Relaxed structures from a DFT study of the reaction Si2H6(g) → SiH3* + SiH3* (dissociative adsorption; SiH3 goes to the Si atom and SiH3 to the Sn atom) at the two atoms of one dimer (bare Si and bare Sn) on otherwise H-covered Si(001)-2×1

They can include metastable forms and reference structures, such as a clean host or a free molecule. Learned potentials proposed many of the starting structures, and made any amorphous part.

A slab (H52Si113Sn), relaxed in r2SCAN+rVV10 with the first 64 atoms held:
166
Lattice="15.3748 0 0 0 15.3748 0 0 0 27.5" pbc="T T F"
H 1.922 0.789 6
H 5.766 0.789 6
H 9.609 0.789 6
H 13.453 0.789 6
H 1.922 3.055 6
H 5.766 3.055 6
H 9.609 3.055 6
H 13.453 3.055 6
H 1.922 4.633 6
H 5.766 4.633 6
H 9.609 4.633 6
H 13.453 4.633 6
H 1.922 6.899 6
H 5.766 6.899 6
H 9.609 6.899 6
H 13.453 6.899 6
H 1.922 8.476 6
H 5.766 8.476 6
H 9.609 8.476 6
H 13.453 8.476 6
H 1.922 10.742 6
H 5.766 10.742 6
H 9.609 10.742 6
H 13.453 10.742 6
H 1.922 12.32 6
H 5.766 12.32 6
H 9.609 12.32 6
H 13.453 12.32 6
H 1.922 14.586 6
H 5.766 14.586 6
H 9.609 14.586 6
H 13.453 14.586 6
Si 1.922 1.922 6.968
Si 5.766 1.922 6.968
Si 9.609 1.922 6.968
Si 13.453 1.922 6.968
Si 1.922 5.766 6.968
Si 5.766 5.766 6.968
Si 9.609 5.766 6.968
Si 13.453 5.766 6.968
Si 1.922 9.609 6.968
Si 5.766 9.609 6.968
Si 9.609 9.609 6.968
Si 13.453 9.609 6.968
Si 1.922 13.453 6.968
Si 5.766 13.453 6.968
Si 9.609 13.453 6.968
Si 13.453 13.453 6.968
Si 0 1.922 8.327
Si 3.844 1.922 8.327
Si 7.687 1.922 8.327
Si 11.531 1.922 8.327
Si 0 5.766 8.327
Si 3.844 5.766 8.327
Si 7.687 5.766 8.327
Si 11.531 5.766 8.327
Si 0 9.609 8.327
Si 3.844 9.609 8.327
Si 7.687 9.609 8.327
Si 11.531 9.609 8.327
Si 0 13.453 8.327
Si 3.844 13.453 8.327
Si 7.687 13.453 8.327
Si 11.531 13.453 8.327
Si 3.876 0 9.684
Si 7.653 0 9.68
Si 11.567 0.001 9.681
Si 15.344 0 9.681
Si 3.872 3.842 9.681
Si 7.658 3.845 9.685
Si 11.562 3.845 9.687
Si 15.34 3.842 9.682
Si 3.874 7.688 9.682
Si 7.664 7.688 9.688
Si 11.569 7.688 9.687
Si 15.336 7.688 9.687
Si 3.873 11.532 9.682
Si 7.659 11.529 9.686
Si 11.561 11.529 9.688
Si 15.34 11.532 9.683
Si 9.608 0.003 10.948
Si 1.922 0 10.958
Si 1.919 3.842 10.956
Si 9.608 3.853 10.969
Si 1.92 7.687 10.957
Si 9.618 7.69 10.968
Si 1.92 11.531 10.957
Si 9.609 11.519 10.972
Si 5.765 0.002 11.124
Si 13.458 0 11.121
Si 5.762 3.836 11.116
Si 13.454 3.845 11.124
Si 5.767 7.688 11.117
Si 13.452 7.688 11.139
Si 5.763 11.536 11.118
Si 13.454 11.528 11.126
Si 1.921 1.922 12.274
Si 9.61 1.92 12.269
Si 1.917 5.764 12.271
Si 9.655 5.778 12.297
Si 1.919 9.609 12.274
Si 9.654 9.596 12.309
Si 1.921 13.452 12.274
Si 9.614 13.458 12.262
Si 5.766 1.922 12.528
Si 13.453 1.919 12.521
Si 5.751 5.761 12.507
Si 13.439 5.756 12.533
Si 5.754 9.612 12.514
Si 13.437 9.617 12.538
Si 5.763 13.454 12.523
Si 13.455 13.455 12.52
Si 7.781 5.734 13.736
Si 0.107 1.921 13.766
Si 3.734 1.921 13.766
Si 7.799 1.923 13.765
Si 11.423 1.907 13.758
Si 0.102 5.763 13.761
Si 3.731 5.761 13.763
Si 11.441 5.784 13.815
Si 0.103 9.61 13.763
Si 3.732 9.61 13.768
Si 7.782 9.635 13.754
Si 11.441 9.585 13.829
Si 0.108 13.452 13.767
Si 3.735 13.453 13.767
Si 7.799 13.462 13.751
Si 11.424 13.47 13.755
Si 8.556 7.679 14.788
Si 0.717 0 14.985
Si 3.125 0 14.986
Si 8.41 0 14.985
Si 10.817 0 14.981
Si 0.715 3.845 14.985
Si 3.123 3.841 14.985
Si 8.435 3.841 14.981
Si 10.844 3.829 14.962
Si 0.709 7.685 14.98
Si 3.117 7.684 14.978
Si 0.716 11.529 14.986
Si 3.125 11.532 14.986
Si 8.434 11.551 14.97
Si 10.844 11.55 14.963
Sn 11.107 7.674 15.656
H 7.478 7.436 16.196
H 0.184 -0.001 16.381
H 3.662 0 16.38
H 0.183 3.844 16.38
H 3.662 3.847 16.379
H 11.353 3.809 16.367
H 7.883 3.865 16.37
H 0.184 7.685 16.378
H 3.648 7.679 16.376
H 0.186 11.53 16.381
H 3.664 11.528 16.38
H 7.871 11.569 16.357
H 11.35 11.584 16.369
H 7.869 15.367 16.377
H 11.353 15.373 16.375
H 6.01 9.34 16.506
Si 6.882 8.408 17.257
H 9.606 10.03 17.663
H 6.061 7.457 18.049
Si 8.605 9.359 18.518
H 9.233 8.275 19.311
H 7.964 10.341 19.43

A slab (H52Si113Sn), relaxed in r2SCAN+rVV10 with the first 64 atoms held:
166
Lattice="15.3748 0 0 0 15.3748 0 0 0 27.5" pbc="T T F"
H 1.922 0.789 6
H 5.766 0.789 6
H 9.609 0.789 6
H 13.453 0.789 6
H 1.922 3.055 6
H 5.766 3.055 6
H 9.609 3.055 6
H 13.453 3.055 6
H 1.922 4.633 6
H 5.766 4.633 6
H 9.609 4.633 6
H 13.453 4.633 6
H 1.922 6.899 6
H 5.766 6.899 6
H 9.609 6.899 6
H 13.453 6.899 6
H 1.922 8.476 6
H 5.766 8.476 6
H 9.609 8.476 6
H 13.453 8.476 6
H 1.922 10.742 6
H 5.766 10.742 6
H 9.609 10.742 6
H 13.453 10.742 6
H 1.922 12.32 6
H 5.766 12.32 6
H 9.609 12.32 6
H 13.453 12.32 6
H 1.922 14.586 6
H 5.766 14.586 6
H 9.609 14.586 6
H 13.453 14.586 6
Si 1.922 1.922 6.968
Si 5.766 1.922 6.968
Si 9.609 1.922 6.968
Si 13.453 1.922 6.968
Si 1.922 5.766 6.968
Si 5.766 5.766 6.968
Si 9.609 5.766 6.968
Si 13.453 5.766 6.968
Si 1.922 9.609 6.968
Si 5.766 9.609 6.968
Si 9.609 9.609 6.968
Si 13.453 9.609 6.968
Si 1.922 13.453 6.968
Si 5.766 13.453 6.968
Si 9.609 13.453 6.968
Si 13.453 13.453 6.968
Si 0 1.922 8.327
Si 3.844 1.922 8.327
Si 7.687 1.922 8.327
Si 11.531 1.922 8.327
Si 0 5.766 8.327
Si 3.844 5.766 8.327
Si 7.687 5.766 8.327
Si 11.531 5.766 8.327
Si 0 9.609 8.327
Si 3.844 9.609 8.327
Si 7.687 9.609 8.327
Si 11.531 9.609 8.327
Si 0 13.453 8.327
Si 3.844 13.453 8.327
Si 7.687 13.453 8.327
Si 11.531 13.453 8.327
Si 3.876 0 9.683
Si 7.653 0 9.68
Si 11.567 0 9.681
Si 15.344 0 9.681
Si 3.873 3.843 9.681
Si 7.658 3.845 9.685
Si 11.562 3.845 9.687
Si 15.34 3.843 9.682
Si 3.874 7.687 9.683
Si 7.663 7.688 9.688
Si 11.568 7.687 9.688
Si 15.335 7.688 9.688
Si 3.873 11.532 9.681
Si 7.658 11.53 9.685
Si 11.563 11.529 9.687
Si 15.34 11.532 9.682
Si 9.608 0 10.947
Si 1.922 0 10.958
Si 1.919 3.843 10.957
Si 9.608 3.854 10.969
Si 1.919 7.687 10.957
Si 9.616 7.687 10.971
Si 1.92 11.532 10.957
Si 9.609 11.52 10.969
Si 5.765 0 11.123
Si 13.457 0 11.121
Si 5.763 3.838 11.117
Si 13.455 3.845 11.125
Si 5.768 7.687 11.119
Si 13.451 7.688 11.14
Si 5.763 11.537 11.117
Si 13.455 11.529 11.125
Si 1.921 1.922 12.273
Si 9.613 1.919 12.265
Si 1.917 5.765 12.273
Si 9.646 5.776 12.304
Si 1.919 9.61 12.273
Si 9.653 9.599 12.303
Si 1.921 13.453 12.273
Si 9.611 13.456 12.264
Si 5.764 1.921 12.524
Si 13.454 1.92 12.521
Si 5.753 5.761 12.513
Si 13.44 5.757 12.535
Si 5.754 9.614 12.512
Si 13.44 9.618 12.536
Si 5.764 13.454 12.524
Si 13.455 13.455 12.52
Si 7.783 9.644 13.747
Si 0.108 1.922 13.766
Si 3.734 1.921 13.766
Si 7.799 1.917 13.756
Si 11.423 1.906 13.758
Si 7.779 5.733 13.754
Si 0.103 5.765 13.764
Si 3.731 5.763 13.765
Si 11.439 5.777 13.815
Si 0.105 9.61 13.764
Si 3.732 9.612 13.765
Si 11.442 9.595 13.821
Si 0.108 13.453 13.766
Si 3.734 13.454 13.766
Si 7.798 13.457 13.757
Si 11.423 13.47 13.754
Si 8.543 7.689 14.79
Si 0.718 0 14.985
Si 3.126 0 14.986
Si 8.409 0 14.983
Si 10.816 0 14.981
Si 0.716 3.845 14.985
Si 3.124 3.842 14.985
Si 8.432 3.827 14.981
Si 10.841 3.825 14.967
Si 0.714 7.687 14.983
Si 3.124 7.687 14.981
Si 0.716 11.53 14.985
Si 3.124 11.533 14.985
Si 8.432 11.547 14.981
Si 10.843 11.553 14.965
Sn 11.106 7.682 15.634
H 7.437 7.828 16.158
H 0.185 0 16.38
H 3.662 0 16.379
H 7.867 0 16.375
H 0.184 3.843 16.381
H 3.663 3.845 16.379
H 7.876 3.819 16.368
H 11.349 3.807 16.373
H 0.186 7.688 16.381
H 3.665 7.688 16.375
H 0.185 11.531 16.38
H 3.663 11.531 16.379
H 7.867 11.542 16.365
H 11.36 11.585 16.368
H 11.352 15.373 16.374
H 8.485 6.076 17.511
Si 7.833 7.398 17.612
H 9.648 10.017 17.645
H 6.457 7.232 18.156
Si 9.064 9.103 18.648
H 10.122 8.473 19.471
H 8.127 9.85 19.527

A slab (H52Si113Sn), relaxed in r2SCAN+rVV10 with the first 64 atoms held:
166
Lattice="15.3748 0 0 0 15.3748 0 0 0 27.5" pbc="T T F"
H 1.922 0.789 6
H 5.766 0.789 6
H 9.609 0.789 6
H 13.453 0.789 6
H 1.922 3.055 6
H 5.766 3.055 6
H 9.609 3.055 6
H 13.453 3.055 6
H 1.922 4.633 6
H 5.766 4.633 6
H 9.609 4.633 6
H 13.453 4.633 6
H 1.922 6.899 6
H 5.766 6.899 6
H 9.609 6.899 6
H 13.453 6.899 6
H 1.922 8.476 6
H 5.766 8.476 6
H 9.609 8.476 6
H 13.453 8.476 6
H 1.922 10.742 6
H 5.766 10.742 6
H 9.609 10.742 6
H 13.453 10.742 6
H 1.922 12.32 6
H 5.766 12.32 6
H 9.609 12.32 6
H 13.453 12.32 6
H 1.922 14.586 6
H 5.766 14.586 6
H 9.609 14.586 6
H 13.453 14.586 6
Si 1.922 1.922 6.968
Si 5.766 1.922 6.968
Si 9.609 1.922 6.968
Si 13.453 1.922 6.968
Si 1.922 5.766 6.968
Si 5.766 5.766 6.968
Si 9.609 5.766 6.968
Si 13.453 5.766 6.968
Si 1.922 9.609 6.968
Si 5.766 9.609 6.968
Si 9.609 9.609 6.968
Si 13.453 9.609 6.968
Si 1.922 13.453 6.968
Si 5.766 13.453 6.968
Si 9.609 13.453 6.968
Si 13.453 13.453 6.968
Si 0 1.922 8.327
Si 3.844 1.922 8.327
Si 7.687 1.922 8.327
Si 11.531 1.922 8.327
Si 0 5.766 8.327
Si 3.844 5.766 8.327
Si 7.687 5.766 8.327
Si 11.531 5.766 8.327
Si 0 9.609 8.327
Si 3.844 9.609 8.327
Si 7.687 9.609 8.327
Si 11.531 9.609 8.327
Si 0 13.453 8.327
Si 3.844 13.453 8.327
Si 7.687 13.453 8.327
Si 11.531 13.453 8.327
Si 3.876 0 9.683
Si 7.651 0 9.681
Si 11.564 0 9.683
Si 15.343 0 9.682
Si 3.875 3.843 9.682
Si 7.654 3.844 9.684
Si 11.559 3.844 9.686
Si 15.345 3.841 9.679
Si 3.879 7.687 9.685
Si 7.661 7.688 9.691
Si 11.563 7.687 9.687
Si 15.341 7.687 9.687
Si 3.876 11.532 9.682
Si 7.655 11.531 9.684
Si 11.56 11.53 9.685
Si 15.346 11.533 9.68
Si 1.922 0 10.958
Si 9.605 0 10.951
Si 1.922 3.842 10.957
Si 9.603 3.851 10.967
Si 1.923 7.687 10.959
Si 9.616 7.687 10.975
Si 1.923 11.531 10.957
Si 9.606 11.524 10.966
Si 5.764 0 11.125
Si 13.455 0 11.122
Si 5.762 3.841 11.121
Si 13.457 3.835 11.114
Si 5.768 7.687 11.13
Si 13.449 7.687 11.131
Si 5.763 11.534 11.121
Si 13.458 11.539 11.115
Si 1.921 1.922 12.274
Si 9.605 1.919 12.268
Si 1.923 5.764 12.273
Si 9.609 5.769 12.299
Si 1.927 9.61 12.274
Si 9.616 9.606 12.299
Si 1.921 13.453 12.274
Si 9.605 13.456 12.268
Si 5.763 1.921 12.525
Si 13.454 1.918 12.524
Si 13.464 5.749 12.515
Si 5.762 5.757 12.525
Si 5.764 9.617 12.525
Si 13.465 9.625 12.516
Si 5.763 13.453 12.525
Si 13.454 13.456 12.524
Si 0.109 1.921 13.768
Si 3.733 1.922 13.768
Si 7.794 1.92 13.763
Si 11.42 1.896 13.757
Si 11.447 5.677 13.754
Si 0.109 5.76 13.764
Si 3.733 5.763 13.768
Si 7.781 5.762 13.781
Si 0.112 9.614 13.763
Si 3.736 9.61 13.771
Si 7.787 9.614 13.776
Si 11.451 9.697 13.76
Si 0.109 13.453 13.767
Si 3.734 13.453 13.767
Si 7.794 13.455 13.763
Si 11.42 13.478 13.757
Si 0.718 0 14.987
Si 3.126 0 14.987
Si 8.401 0 14.986
Si 10.808 -0.001 14.986
Si 0.717 3.842 14.988
Si 3.125 3.842 14.989
Si 8.405 3.834 14.992
Si 10.815 3.793 14.984
Si 0.709 7.687 14.977
Si 3.115 7.686 14.982
Si 0.718 11.532 14.988
Si 3.126 11.532 14.989
Si 8.406 11.54 14.99
Si 10.816 11.583 14.986
Si 8.226 7.69 15.053
Sn 10.853 7.684 15.242
H 0.182 -0.001 16.381
H 3.661 0 16.381
H 7.863 0 16.379
H 11.351 0 16.376
H 0.179 3.844 16.381
H 3.662 3.843 16.382
H 7.874 3.816 16.387
H 11.358 3.809 16.376
H 0.181 7.689 16.373
H 3.622 7.682 16.385
H 0.18 11.529 16.381
H 3.66 11.535 16.384
H 7.873 11.551 16.386
H 11.357 11.575 16.378
Si 7.347 7.737 17.215
H 5.885 7.999 17.229
H 13.154 7.187 17.665
Si 11.739 7.635 17.655
H 7.61 6.441 17.894
H 8.028 8.814 17.982
H 11.65 8.987 18.261
H 10.926 6.689 18.46

A slab (H52Si113Sn), relaxed in r2SCAN+rVV10 with the first 64 atoms held:
166
Lattice="15.3748 0 0 0 15.3748 0 0 0 27.5" pbc="T T F"
H 1.922 0.789 6
H 5.766 0.789 6
H 9.609 0.789 6
H 13.453 0.789 6
H 1.922 3.055 6
H 5.766 3.055 6
H 9.609 3.055 6
H 13.453 3.055 6
H 1.922 4.633 6
H 5.766 4.633 6
H 9.609 4.633 6
H 13.453 4.633 6
H 1.922 6.899 6
H 5.766 6.899 6
H 9.609 6.899 6
H 13.453 6.899 6
H 1.922 8.476 6
H 5.766 8.476 6
H 9.609 8.476 6
H 13.453 8.476 6
H 1.922 10.742 6
H 5.766 10.742 6
H 9.609 10.742 6
H 13.453 10.742 6
H 1.922 12.32 6
H 5.766 12.32 6
H 9.609 12.32 6
H 13.453 12.32 6
H 1.922 14.586 6
H 5.766 14.586 6
H 9.609 14.586 6
H 13.453 14.586 6
Si 1.922 1.922 6.968
Si 5.766 1.922 6.968
Si 9.609 1.922 6.968
Si 13.453 1.922 6.968
Si 1.922 5.766 6.968
Si 5.766 5.766 6.968
Si 9.609 5.766 6.968
Si 13.453 5.766 6.968
Si 1.922 9.609 6.968
Si 5.766 9.609 6.968
Si 9.609 9.609 6.968
Si 13.453 9.609 6.968
Si 1.922 13.453 6.968
Si 5.766 13.453 6.968
Si 9.609 13.453 6.968
Si 13.453 13.453 6.968
Si 0 1.922 8.327
Si 3.844 1.922 8.327
Si 7.687 1.922 8.327
Si 11.531 1.922 8.327
Si 0 5.766 8.327
Si 3.844 5.766 8.327
Si 7.687 5.766 8.327
Si 11.531 5.766 8.327
Si 0 9.609 8.327
Si 3.844 9.609 8.327
Si 7.687 9.609 8.327
Si 11.531 9.609 8.327
Si 0 13.453 8.327
Si 3.844 13.453 8.327
Si 7.687 13.453 8.327
Si 11.531 13.453 8.327
Si 3.876 0 9.684
Si 7.651 0 9.681
Si 11.564 0 9.683
Si 15.343 0 9.682
Si 3.875 3.843 9.683
Si 7.654 3.844 9.684
Si 11.557 3.845 9.687
Si 15.345 3.841 9.679
Si 3.879 7.687 9.685
Si 7.66 7.687 9.691
Si 11.564 7.687 9.686
Si 15.341 7.687 9.687
Si 3.876 11.532 9.683
Si 7.654 11.531 9.684
Si 11.561 11.531 9.684
Si 15.347 11.533 9.68
Si 1.922 -0.001 10.958
Si 9.605 0.001 10.952
Si 1.921 3.842 10.957
Si 9.602 3.853 10.968
Si 1.923 7.687 10.959
Si 9.616 7.687 10.972
Si 1.924 11.53 10.959
Si 9.606 11.527 10.963
Si 5.764 0 11.125
Si 13.455 0 11.122
Si 5.763 3.841 11.123
Si 13.457 3.835 11.114
Si 5.768 7.687 11.13
Si 13.45 7.687 11.13
Si 5.763 11.532 11.123
Si 13.458 11.539 11.114
Si 1.921 1.921 12.274
Si 9.605 1.92 12.269
Si 1.922 5.763 12.273
Si 9.607 5.772 12.3
Si 1.927 9.609 12.276
Si 9.618 9.608 12.29
Si 1.922 13.452 12.275
Si 9.606 13.456 12.269
Si 5.763 1.921 12.526
Si 13.454 1.918 12.524
Si 13.463 5.749 12.513
Si 5.762 5.759 12.527
Si 5.765 9.614 12.528
Si 13.466 9.625 12.514
Si 5.763 13.453 12.526
Si 13.455 13.456 12.524
Si 0.108 1.92 13.767
Si 3.733 1.921 13.768
Si 7.794 1.921 13.765
Si 11.42 1.897 13.758
Si 11.447 5.68 13.752
Si 0.108 5.759 13.763
Si 3.731 5.763 13.768
Si 7.782 5.767 13.786
Si 0.111 9.613 13.764
Si 3.736 9.607 13.775
Si 7.795 9.612 13.769
Si 11.449 9.694 13.753
Si 0.109 13.452 13.768
Si 3.734 13.452 13.769
Si 7.795 13.455 13.765
Si 11.421 13.478 13.758
Si 0.717 -0.001 14.987
Si 3.126 -0.001 14.987
Si 8.401 0.001 14.987
Si 10.808 0 14.986
Si 0.716 3.841 14.988
Si 3.124 3.841 14.989
Si 8.406 3.836 14.992
Si 10.816 3.795 14.982
Si 0.704 7.685 14.978
Si 3.111 7.683 14.986
Si 0.718 11.531 14.989
Si 3.127 11.531 14.991
Si 8.407 11.538 14.987
Si 10.817 11.579 14.983
Si 8.231 7.695 15.062
Sn 10.861 7.686 15.247
H 0.181 -0.001 16.381
H 3.661 0 16.381
H 7.864 0 16.38
H 11.352 0.001 16.377
H 0.178 3.844 16.381
H 3.661 3.843 16.382
H 7.879 3.82 16.39
H 11.358 3.811 16.374
H 0.168 7.685 16.372
H 3.618 7.673 16.388
H 0.179 11.528 16.381
H 3.662 11.534 16.385
H 7.874 11.541 16.382
H 11.358 11.565 16.375
H 5.882 8.463 17.063
Si 7.227 7.842 17.168
Si 11.938 7.681 17.585
H 12.8 6.479 17.723
H 12.774 8.897 17.745
H 7.091 6.5 17.793
H 8.065 8.695 18.051
H 10.903 7.659 18.648
